Relaxed structures: P-3m1 SrMg2As2(0001) on I-42m Cu2CdSnTe4(101)

8 cells of SrMg2As2(0001) on 3 of Cu2CdSnTe4(101), with [1-100] along [11-1]; the film is strained by −0.6% and −3.5% in the plane and +1.2% along its normal. The learned potential PET-MAD placed the film on the substrate, for up to three pairs of terminations. DFT then relaxed up to 6 Å on each side of the interface, with the rest of the substrate held and the rest of the film rigid, and the same atoms of each slab alone.

The interface (48 As, 12 Cd, 24 Cu, 48 Mg, 12 Sn, 24 Sr and 48 Te atoms), relaxed in r2SCAN+rVV10:
216
Lattice="-3.1068 6.9127 0 -15.5341 -6.9127 0 0 0 57.6" pbc="T T F"
Te -16.591 0.391 6.972
Te -10.377 0.391 6.972
Te -4.164 0.392 6.972
Cu -12.146 -1.012 7.837
Cu -5.933 -1.012 7.837
Cu -2.826 5.901 7.837
Cd -14.93 -4.82 8.531
Cd -11.823 2.093 8.531
Cd -5.61 2.093 8.531
Te -14.12 -2.07 8.839
Te -7.907 -2.07 8.839
Te -4.8 4.843 8.839
Cu -15.758 -0.042 9.366
Cu -9.545 -0.042 9.366
Cu -3.331 -0.042 9.366
Te -14.024 1.739 10.272
Te -7.81 1.739 10.272
Te -1.597 1.739 10.272
Sn -12.402 -2.861 10.892
Sn -9.295 4.052 10.892
Sn -3.082 4.052 10.892
Te -17.108 -0.603 11.493
Te -10.894 -0.603 11.493
Te -4.681 -0.602 11.493
Cu -15.534 -5.62 12.275
Cu -12.427 1.293 12.275
Cu -6.214 1.293 12.275
Te -13.968 -3.736 13.052
Te -10.861 3.177 13.052
Te -4.648 3.177 13.052
Cd -15.534 -1.465 13.663
Cd -9.32 -1.465 13.663
Cd -6.214 5.447 13.663
Te -13.968 0.805 14.274
Te -7.754 0.805 14.274
Te -1.541 0.805 14.274
Cu -12.427 -4.223 15.051
Cu -9.32 2.689 15.051
Cu -3.107 2.689 15.051
Te -17.1 -2.328 15.85
Te -10.886 -2.328 15.85
Te -7.78 4.585 15.85
Sn -12.427 -0.069 16.438
Sn -6.214 -0.069 16.438
Sn -3.107 6.844 16.438
Te -13.993 -4.722 17.027
Te -10.886 2.19 17.027
Te -4.673 2.19 17.027
Cu -15.534 -2.827 17.826
Cu -9.32 -2.827 17.826
Cu -6.214 4.086 17.826
Te -13.968 -0.943 18.603
Te -7.754 -0.943 18.603
Te -4.648 5.97 18.603
Cd -15.534 1.327 19.214
Cd -9.32 1.327 19.214
Cd -3.107 1.327 19.214
Te -17.075 -3.315 19.825
Te -10.861 -3.315 19.825
Te -7.754 3.598 19.825
Cu -12.427 -1.431 20.601
Cu -6.214 -1.431 20.601
Cu -3.107 5.482 20.601
Te -17.1 0.465 21.401
Te -10.886 0.465 21.401
Te -4.673 0.465 21.401
Sn -15.534 -4.189 21.989
Sn -12.427 2.724 21.989
Sn -6.214 2.724 21.989
Te -13.993 -1.93 22.577
Te -7.78 -1.93 22.577
Te -4.673 4.983 22.577
Cu -15.498 0.013 23.349
Cu -9.28 -0.013 23.346
Cu -3.085 -0.032 23.34
Te -14.006 1.937 24.149
Te -1.658 1.956 24.106
Te -7.745 1.852 24.217
Cd -3.178 4.24 24.837
Cd -12.59 -2.767 24.916
Cd -9.408 4.106 24.853
Te -17.197 -0.375 25.242
Te -10.895 -0.544 25.262
Te -4.547 -0.652 25.356
Cu -15.34 -5.156 25.823
Cu -5.824 1.488 25.841
Cu -12.322 1.397 26.07
Te -4.449 3.192 27.081
Te -10.96 3.34 27.09
Te -14.274 -3.324 27.164
Sn -9.818 -1.586 27.634
Te -14.356 1.262 27.59
Sn -15.947 -1.03 27.676
Sn -6.401 5.215 27.652
Te -8.25 0.772 28.224
Te -1.436 0.417 28.413
Mg -3.123 2.31 29.871
Mg -10.435 2.98 30.042
Mg -14.452 -3.306 30.154
Mg -17.887 -0.643 30.185
Mg -10.836 -1.63 30.296
Mg -6.535 0.128 30.27
Mg -14.155 1.098 30.33
Mg -6.546 4.409 30.364
As -9.274 0.593 30.737
As -16.983 -2.954 30.957
As -1.885 -0.343 30.959
As -13.536 -5.529 31.171
As -9.661 -3.778 31.197
As -5.818 -2.124 31.207
As -13.197 -1.219 31.165
As -5.375 2.236 31.153
Sr -15.989 -5.194 32.993
Sr -8.239 -1.805 33.049
Sr -15.626 -0.918 33.029
Sr -4.37 -0.021 33.047
Sr -11.79 0.835 33.026
Sr -7.854 2.535 33.036
Sr -3.881 4.229 32.996
Sr -12.144 -3.506 33.058
As -14.593 -3.212 35.028
As -10.694 -1.465 35.001
As -18.093 -0.619 34.997
As -6.821 0.248 35.005
As -14.194 1.108 35.027
As -2.927 1.971 35.002
As -10.307 2.829 35.006
As -6.413 4.573 34.974
Mg -13.554 -5.49 35.823
Mg -9.671 -3.762 35.823
Mg -17.049 -2.897 35.823
Mg -5.787 -2.033 35.823
Mg -13.166 -1.169 35.823
Mg -1.904 -0.305 35.823
Mg -9.282 0.559 35.823
Mg -5.399 2.287 35.823
Mg -14.581 -3.215 37.726
Mg -10.697 -1.487 37.726
Mg -18.076 -0.623 37.726
Mg -6.814 0.242 37.726
Mg -14.192 1.106 37.726
Mg -2.93 1.97 37.726
Mg -10.309 2.834 37.726
Mg -6.425 4.562 37.726
As -13.551 -5.501 38.548
As -9.668 -3.773 38.548
As -17.047 -2.909 38.548
As -5.785 -2.045 38.548
As -13.163 -1.18 38.548
As -1.901 -0.316 38.548
As -9.28 0.548 38.548
As -5.396 2.276 38.548
Sr -16.01 -5.217 40.515
Sr -12.127 -3.488 40.515
Sr -8.243 -1.76 40.515
Sr -15.622 -0.896 40.515
Sr -4.359 -0.032 40.515
Sr -11.738 0.832 40.515
Sr -7.855 2.56 40.515
Sr -3.971 4.288 40.515
As -14.585 -3.205 42.482
As -10.702 -1.477 42.482
As -18.081 -0.613 42.482
As -6.818 0.252 42.482
As -14.197 1.116 42.482
As -2.935 1.98 42.482
As -10.313 2.844 42.482
As -6.43 4.572 42.482
Mg -13.554 -5.49 43.303
Mg -9.671 -3.762 43.303
Mg -17.049 -2.897 43.303
Mg -5.787 -2.033 43.303
Mg -13.166 -1.169 43.303
Mg -1.904 -0.305 43.303
Mg -9.282 0.559 43.303
Mg -5.399 2.287 43.303
Mg -14.581 -3.215 45.205
Mg -10.697 -1.487 45.205
Mg -18.076 -0.623 45.205
Mg -6.814 0.242 45.205
Mg -14.192 1.106 45.205
Mg -2.93 1.97 45.205
Mg -10.309 2.834 45.205
Mg -6.425 4.562 45.205
As -13.551 -5.501 46.028
As -9.668 -3.773 46.028
As -17.047 -2.909 46.028
As -5.785 -2.045 46.028
As -13.163 -1.18 46.028
As -1.901 -0.316 46.028
As -9.28 0.548 46.028
As -5.396 2.276 46.028
Sr -16.012 -5.212 47.977
Sr -12.129 -3.483 47.977
Sr -8.245 -1.755 47.977
Sr -15.624 -0.891 47.977
Sr -4.362 -0.027 47.977
Sr -11.74 0.837 47.977
Sr -7.857 2.565 47.977
Sr -3.973 4.293 47.977
As -14.582 -3.197 50.006
As -10.699 -1.469 50.006
As -18.078 -0.605 50.006
As -6.815 0.259 50.006
As -14.194 1.123 50.006
As -2.932 1.987 50.006
As -10.311 2.851 50.006
As -6.427 4.58 50.006
Mg -13.551 -5.481 50.644
Mg -9.668 -3.753 50.644
Mg -17.047 -2.889 50.644
Mg -5.784 -2.025 50.644
Mg -13.163 -1.161 50.644
Mg -1.901 -0.297 50.644
Mg -9.28 0.567 50.644
Mg -5.396 2.296 50.644

The strained slab of P-3m1 SrMg2As2(0001) alone (48 As, 48 Mg and 24 Sr atoms), relaxed in r2SCAN+rVV10:
120
Lattice="-3.1068 6.9127 0 -15.5341 -6.9127 0 0 0 33.6" pbc="T T F"
Mg -14.636 -3.234 6.671
Mg -10.752 -1.506 6.67
Mg -18.131 -0.642 6.671
Mg -6.869 0.222 6.67
Mg -14.247 1.087 6.671
Mg -2.985 1.952 6.671
Mg -10.363 2.815 6.67
Mg -6.479 4.543 6.671
As -13.604 -5.517 7.312
As -9.72 -3.79 7.311
As -17.099 -2.926 7.312
As -5.837 -2.062 7.31
As -13.216 -1.197 7.312
As -1.955 -0.334 7.313
As -9.332 0.53 7.313
As -5.448 2.258 7.31
Sr -16.061 -5.234 9.338
Sr -12.176 -3.507 9.338
Sr -8.292 -1.78 9.336
Sr -15.671 -0.914 9.337
Sr -4.41 -0.05 9.337
Sr -11.787 0.814 9.338
Sr -7.903 2.541 9.338
Sr -4.02 4.272 9.341
As -14.635 -3.215 11.285
As -10.751 -1.487 11.285
As -18.129 -0.623 11.286
As -6.868 0.241 11.285
As -14.247 1.107 11.285
As -2.985 1.97 11.286
As -10.363 2.834 11.285
As -6.478 4.562 11.286
Mg -13.606 -5.497 12.11
Mg -9.722 -3.769 12.11
Mg -17.101 -2.905 12.11
Mg -5.839 -2.041 12.11
Mg -13.217 -1.177 12.11
Mg -1.955 -0.313 12.11
Mg -9.334 0.551 12.11
Mg -5.45 2.279 12.11
Mg -14.632 -3.223 14.012
Mg -10.748 -1.494 14.012
Mg -18.127 -0.63 14.012
Mg -6.865 0.234 14.012
Mg -14.244 1.098 14.012
Mg -2.981 1.962 14.012
Mg -10.36 2.826 14.012
Mg -6.477 4.554 14.012
As -13.603 -5.509 14.835
As -9.719 -3.78 14.835
As -17.098 -2.916 14.835
As -5.836 -2.052 14.835
As -13.215 -1.188 14.835
As -1.952 -0.324 14.835
As -9.331 0.54 14.835
As -5.447 2.268 14.835
Sr -16.061 -5.224 16.802
Sr -12.178 -3.496 16.802
Sr -8.294 -1.768 16.802
Sr -15.673 -0.904 16.802
Sr -4.411 -0.04 16.802
Sr -11.79 0.824 16.802
Sr -7.906 2.552 16.802
Sr -4.023 4.281 16.802
As -14.637 -3.213 18.769
As -10.753 -1.484 18.769
As -18.132 -0.62 18.769
As -6.87 0.244 18.769
As -14.248 1.108 18.769
As -2.986 1.972 18.769
As -10.365 2.836 18.769
As -6.481 4.564 18.769
Mg -13.606 -5.497 19.59
Mg -9.722 -3.769 19.59
Mg -17.101 -2.905 19.59
Mg -5.839 -2.041 19.59
Mg -13.217 -1.177 19.59
Mg -1.955 -0.313 19.59
Mg -9.334 0.551 19.59
Mg -5.45 2.279 19.59
Mg -14.632 -3.223 21.492
Mg -10.748 -1.494 21.492
Mg -18.127 -0.63 21.492
Mg -6.865 0.234 21.492
Mg -14.244 1.098 21.492
Mg -2.981 1.962 21.492
Mg -10.36 2.826 21.492
Mg -6.477 4.554 21.492
As -13.603 -5.509 22.315
As -9.719 -3.78 22.315
As -17.098 -2.916 22.315
As -5.836 -2.052 22.315
As -13.215 -1.188 22.315
As -1.952 -0.324 22.315
As -9.331 0.54 22.315
As -5.447 2.268 22.315
Sr -16.064 -5.219 24.264
Sr -12.18 -3.491 24.264
Sr -8.297 -1.763 24.264
Sr -15.675 -0.899 24.264
Sr -4.413 -0.035 24.264
Sr -11.792 0.829 24.264
Sr -7.908 2.558 24.264
Sr -4.025 4.286 24.264
As -14.634 -3.205 26.293
As -10.75 -1.477 26.293
As -18.129 -0.613 26.293
As -6.867 0.251 26.293
As -14.246 1.116 26.293
As -2.983 1.98 26.293
As -10.362 2.844 26.293
As -6.478 4.572 26.293
Mg -13.603 -5.489 26.93
Mg -9.719 -3.761 26.93
Mg -17.098 -2.897 26.93
Mg -5.836 -2.033 26.93
Mg -13.214 -1.169 26.93
Mg -1.952 -0.304 26.93
Mg -9.331 0.56 26.93
Mg -5.447 2.288 26.93

The interface (48 As, 12 Cd, 24 Cu, 48 Mg, 12 Sn, 24 Sr and 48 Te atoms), relaxed in r2SCAN+rVV10:
216
Lattice="-3.1068 6.9127 0 -15.5341 -6.9127 0 0 0 57.6" pbc="T T F"
Te -14.167 1.602 7.206
Te -7.953 1.602 7.206
Te -1.739 1.602 7.206
Te -16.925 -0.625 8.031
Te -10.712 -0.625 8.031
Te -4.498 -0.625 8.031
Sn -12.024 -3.057 8.272
Sn -8.917 3.855 8.272
Sn -2.703 3.856 8.272
Cu -15.467 -5.799 9.028
Cu -12.36 1.114 9.028
Cu -6.146 1.114 9.028
Te -14.102 -3.772 9.936
Te -10.995 3.14 9.936
Te -4.781 3.14 9.936
Cd -15.598 -1.401 10.437
Cd -9.384 -1.401 10.437
Cd -3.17 -1.401 10.437
Te -13.925 0.783 11.075
Te -7.711 0.783 11.075
Te -1.497 0.783 11.075
Cu -12.417 -4.242 11.849
Cu -9.31 2.671 11.849
Cu -3.096 2.671 11.849
Te -17.1 -2.328 12.673
Te -10.886 -2.328 12.673
Te -7.78 4.585 12.673
Sn -12.427 -0.069 13.262
Sn -6.214 -0.069 13.262
Sn -3.107 6.844 13.262
Te -13.993 -4.722 13.85
Te -10.886 2.19 13.85
Te -4.673 2.19 13.85
Cu -15.534 -2.827 14.649
Cu -9.32 -2.827 14.649
Cu -6.214 4.086 14.649
Te -13.968 -0.943 15.426
Te -7.754 -0.943 15.426
Te -4.648 5.97 15.426
Cd -15.534 1.327 16.037
Cd -9.32 1.327 16.037
Cd -3.107 1.327 16.037
Te -17.075 -3.315 16.648
Te -10.861 -3.315 16.648
Te -7.754 3.598 16.648
Cu -12.427 -1.431 17.424
Cu -6.214 -1.431 17.424
Cu -3.107 5.482 17.424
Te -17.1 0.465 18.224
Te -10.886 0.465 18.224
Te -4.673 0.465 18.224
Sn -15.534 -4.189 18.812
Sn -12.427 2.724 18.812
Sn -6.214 2.724 18.812
Te -13.993 -1.93 19.4
Te -7.78 -1.93 19.4
Te -4.673 4.983 19.4
Cu -15.534 -0.034 20.2
Cu -9.32 -0.034 20.2
Cu -3.107 -0.034 20.2
Te -13.968 1.85 20.977
Te -7.754 1.85 20.977
Te -1.541 1.85 20.977
Cd -12.427 -2.793 21.588
Cd -9.32 4.12 21.588
Cd -3.107 4.12 21.588
Te -17.075 -0.522 22.198
Te -10.861 -0.522 22.198
Te -4.648 -0.522 22.198
Cu -15.534 -5.551 22.975
Cu -12.427 1.362 22.975
Cu -6.214 1.362 22.975
Te -14.112 -3.583 23.629
Te -4.6 3.236 23.789
Te -10.875 3.283 23.765
Sn -9.254 -1.318 24.348
Sn -15.588 -1.374 24.387
Sn -6.159 5.527 24.404
Te -14.198 1.014 24.729
Te -7.725 0.902 25.143
Te -1.304 0.665 25.189
Cu -12.57 -3.97 25.535
Cu -2.877 2.638 25.648
Cu -9.296 2.84 25.775
Te -11.115 -2.041 26.331
Cd -12.155 0.528 26.449
Te -4.72 -2.091 26.601
Te -16.766 -2.487 26.699
Cd -18.32 -0.291 27.619
Cd -6.348 0.195 27.623
Te -4.44 2.321 27.632
Te -13.446 -4.991 27.654
Te -11.037 2.644 27.724
Cu -14.93 -3.055 28.428
Cu -9.771 -2.526 28.413
Cu -6.114 4.176 28.368
Mg -3.91 0.171 29.817
Mg -11.942 -3.686 29.853
Mg -15.362 -0.701 29.87
Mg -3.697 4.026 29.912
Mg -15.757 -5.119 30.027
Mg -11.349 0.949 29.991
Mg -7.683 2.579 30.02
Mg -7.811 -2.024 30.093
As -6.527 0.213 30.392
As -10.381 -1.541 30.506
As -17.927 -0.627 30.451
As -6.161 4.646 30.692
As -14.363 -3.015 30.77
As -13.851 1.127 30.861
As -2.567 1.989 31.055
As -9.924 2.801 31.221
Sr -13.232 -5.487 32.733
Sr -12.831 -1.148 32.703
Sr -1.575 -0.328 32.739
Sr -9.383 -3.793 32.788
Sr -16.745 -2.851 32.772
Sr -5.415 -2.011 32.796
Sr -8.946 0.464 32.767
Sr -5.075 2.284 32.757
As -15.678 -5.203 34.717
As -11.815 -3.47 34.716
As -7.911 -1.747 34.733
As -15.299 -0.873 34.719
As -4.033 -0.013 34.726
As -11.407 0.83 34.735
As -7.516 2.563 34.721
As -3.655 4.306 34.723
Mg -14.266 -3.165 35.545
Mg -10.383 -1.437 35.545
Mg -17.761 -0.573 35.545
Mg -6.499 0.291 35.545
Mg -13.878 1.155 35.545
Mg -2.616 2.019 35.545
Mg -9.994 2.884 35.545
Mg -6.111 4.612 35.545
Mg -15.681 -5.211 37.447
Mg -11.797 -3.482 37.447
Mg -7.914 -1.754 37.447
Mg -15.293 -0.89 37.447
Mg -4.03 -0.026 37.447
Mg -11.409 0.838 37.447
Mg -7.525 2.566 37.447
Mg -3.642 4.294 37.447
As -14.263 -3.176 38.269
As -10.38 -1.448 38.269
As -17.759 -0.584 38.269
As -6.496 0.28 38.269
As -13.875 1.144 38.269
As -2.613 2.008 38.269
As -9.992 2.872 38.269
As -6.108 4.601 38.269
Sr -13.227 -5.484 40.237
Sr -9.343 -3.756 40.237
Sr -16.722 -2.892 40.237
Sr -5.46 -2.028 40.237
Sr -12.839 -1.164 40.237
Sr -1.576 -0.3 40.237
Sr -8.955 0.564 40.237
Sr -5.071 2.293 40.237
As -15.686 -5.201 42.203
As -11.802 -3.472 42.203
As -7.919 -1.744 42.203
As -15.297 -0.88 42.203
As -4.035 -0.016 42.203
As -11.414 0.848 42.203
As -7.53 2.576 42.203
As -3.647 4.304 42.203
Mg -14.266 -3.165 43.024
Mg -10.383 -1.437 43.024
Mg -17.761 -0.573 43.024
Mg -6.499 0.291 43.024
Mg -13.878 1.155 43.024
Mg -2.616 2.019 43.024
Mg -9.994 2.884 43.024
Mg -6.111 4.612 43.024
Mg -15.681 -5.211 44.927
Mg -11.797 -3.482 44.927
Mg -7.914 -1.754 44.927
Mg -15.293 -0.89 44.927
Mg -4.03 -0.026 44.927
Mg -11.409 0.838 44.927
Mg -7.525 2.566 44.927
Mg -3.642 4.294 44.927
As -14.263 -3.176 45.749
As -10.38 -1.448 45.749
As -17.759 -0.584 45.749
As -6.496 0.28 45.749
As -13.875 1.144 45.749
As -2.613 2.008 45.749
As -9.992 2.872 45.749
As -6.108 4.601 45.749
Sr -13.229 -5.479 47.698
Sr -9.345 -3.751 47.698
Sr -16.724 -2.887 47.698
Sr -5.462 -2.023 47.698
Sr -12.841 -1.159 47.698
Sr -1.578 -0.295 47.698
Sr -8.957 0.57 47.698
Sr -5.074 2.298 47.698
As -15.683 -5.193 49.727
As -11.799 -3.465 49.727
As -7.916 -1.737 49.727
As -15.294 -0.872 49.727
As -4.032 -0.008 49.727
As -11.411 0.856 49.727
As -7.527 2.584 49.727
As -3.644 4.312 49.727
Mg -14.263 -3.157 50.365
Mg -10.38 -1.428 50.365
Mg -17.759 -0.564 50.365
Mg -6.496 0.3 50.365
Mg -13.875 1.164 50.365
Mg -2.613 2.028 50.365
Mg -9.991 2.892 50.365
Mg -6.108 4.62 50.365
